Relaxed structures: Hg0.25Cd0.75S/InP on InP(110)

Each layer is strained to the substrate's lattice, and an alloy is one quasirandom cell.

A superlattice of the two layers (Cd24Hg8In32P32S32), relaxed in r2SCAN:
128
Lattice="8.3226 0 0 0 11.77 0 0 0 33.2218" pbc="T T T"
Hg 8.318 0.087 0.814
S 2.081 4.357 1.039
S 6.241 4.355 1.036
Cd 0 5.874 0.966
Cd 4.16 5.878 0.971
S 2.068 10.242 1.035
S 6.249 10.232 1.042
Cd 4.161 11.733 0.974
S 4.161 1.332 3.125
S 8.322 1.316 3.112
Hg 2.068 2.799 3.121
Hg 6.253 2.801 3.119
S 4.184 7.239 3.124
S 8.303 7.228 3.125
Hg 2.077 8.694 3.101
Cd 6.249 8.721 3.1
S 2.082 4.314 5.188
S 6.241 4.312 5.189
Cd 0 5.765 5.195
Cd 4.162 5.769 5.188
S 2.084 10.189 5.19
S 6.24 10.181 5.178
Cd 4.164 11.644 5.201
Cd 8.321 11.633 5.189
S 0 1.369 7.236
Cd 2.084 2.82 7.246
Cd 6.24 2.82 7.247
Cd 2.081 8.696 7.243
Cd 6.242 8.702 7.241
S 4.162 1.36 7.261
S 4.162 7.241 7.258
S 8.322 7.244 7.261
S 2.082 4.315 9.301
S 6.243 4.314 9.301
Cd 0.002 5.772 9.333
Cd 4.162 5.772 9.331
S 2.097 10.182 9.304
S 6.224 10.17 9.316
Hg 8.319 11.649 9.322
Cd 4.165 11.659 9.33
S 0 1.348 11.419
S 4.162 1.339 11.411
Hg 2.084 2.838 11.388
Hg 6.24 2.84 11.389
S 4.183 7.228 11.411
S 8.309 7.232 11.41
Hg 2.086 8.705 11.393
Cd 6.246 8.715 11.391
S 2.082 4.317 13.479
S 6.243 4.315 13.482
Cd 0.002 5.767 13.483
Cd 4.162 5.766 13.485
S 2.083 10.195 13.477
S 6.243 10.185 13.459
Cd 4.166 11.645 13.485
Cd 8.32 11.641 13.483
S 0.001 1.403 15.541
S 4.163 1.404 15.542
S 0 7.293 15.545
S 4.163 7.293 15.545
Cd 2.081 2.923 15.615
Cd 6.243 2.923 15.618
Cd 2.081 8.811 15.618
Cd 6.243 8.815 15.611
P 2.081 4.48 17.604
P 6.242 4.48 17.605
P 2.081 10.366 17.607
P 6.242 10.365 17.604
In 0 0.026 17.677
In 4.162 0.026 17.679
In 0 5.911 17.678
In 4.162 5.911 17.677
P 0 1.585 19.687
P 4.162 1.584 19.69
In 2.081 3.058 19.702
In 6.242 3.058 19.703
P 0 7.469 19.689
P 4.161 7.469 19.688
In 2.081 8.942 19.703
In 6.242 8.942 19.701
In 0 0.109 21.769
In 4.161 0.11 21.773
P 2.081 4.523 21.786
P 6.242 4.524 21.787
In 0 5.995 21.773
In 4.161 5.995 21.772
P 2.081 10.408 21.787
P 6.242 10.407 21.786
P 0 1.583 23.847
P 4.161 1.581 23.854
In 2.081 3.053 23.864
In 6.241 3.053 23.864
P 0 7.467 23.854
P 4.161 7.467 23.852
In 2.08 8.938 23.866
In 6.242 8.938 23.865
In -0.001 0.111 25.923
In 4.161 0.11 25.933
P 2.08 4.525 25.944
P 6.241 4.525 25.944
In -0.001 5.997 25.935
In 4.161 5.996 25.931
P 2.079 10.41 25.945
P 6.242 10.41 25.945
P 4.16 1.58 28.013
P 8.322 1.584 27.998
In 2.082 3.054 28.024
In 6.239 3.054 28.024
P 4.16 7.47 28.007
P 8.322 7.466 28.014
In 2.079 8.939 28.027
In 6.242 8.939 28.028
In 4.16 0.118 30.098
In 8.322 0.097 30.063
P 2.083 4.534 30.104
P 6.237 4.535 30.103
In 4.16 6.013 30.094
In 8.322 6.004 30.102
P 2.083 10.408 30.115
P 6.237 10.408 30.116
P 8.321 1.598 32.111
In 2.111 2.994 32.128
In 6.209 2.994 32.126
In 2.079 8.857 32.138
In 6.241 8.856 32.137
P 4.16 1.527 32.207
P 4.159 7.424 32.196
P 8.322 7.424 32.197
